Relaxed structures from a DFT study of the aqueous oxidation of the Ge-Si bond of GeH(OH)2-SiH3 (a cluster model of SiGe) by HO2⁻; 3 further explicit waters, multistep oxidation

They can include metastable forms and fragments. Learned potentials proposed many of the starting structures.

The products' complex (1 Ge, 13 H, 7 O and 1 Si atoms, charge -1, singlet), relaxed in B3LYP-D4 in a continuum of water:
22
pbc="F F F"
O 0.578 -2.517 -0.693
Ge 1.493 -1.848 0.698
O 2.929 -0.971 0.086
Si -1.043 2.53 0.5
O -0.245 1.228 -0.022
O 0.434 -0.714 1.59
O -1.411 -0.725 -1.301
O -2.27 -1.52 1.318
O 2.059 1.239 -1.254
H 0.185 0.079 1.008
H 1.964 -2.979 1.6
H 2.666 -0.17 -0.442
H -0.39 3.807 0.077
H -2.447 2.584 -0.015
H -1.14 2.58 1.992
H -0.135 -1.898 -0.994
H -0.998 0.094 -0.878
H -1.649 -0.479 -2.206
H -2.265 -1.33 0.36
H -1.345 -1.308 1.571
H 1.877 1.035 -2.184
H 1.153 1.283 -0.811

An intermediate (1 Ge, 13 H, 7 O and 1 Si atoms, charge -1, singlet), relaxed in B3LYP-D4 in a continuum of water:
22
pbc="F F F"
O -1.573 0.944 1.383
Ge -1.748 -0.196 -0.025
O -1.08 0.796 -1.469
Si -0.494 -2.252 0.195
O 0.909 -1.564 -0.886
O 0.54 -1.275 -2.266
O 0.868 2.633 -1.028
O 2.278 0.527 0.144
O 0.949 0.676 2.51
H -0.686 0.853 1.808
H -3.279 -0.184 -0.26
H -1.787 1.164 -2.023
H 0.636 -2.368 1.177
H -0.803 -3.281 -0.844
H -1.57 -2.757 1.199
H -0.004 -0.454 -2.174
H 0.104 2.021 -1.178
H 0.566 3.244 -0.338
H 1.872 1.319 -0.277
H 1.798 -0.243 -0.266
H 1.493 0.59 1.681
H 1.009 -0.192 2.937
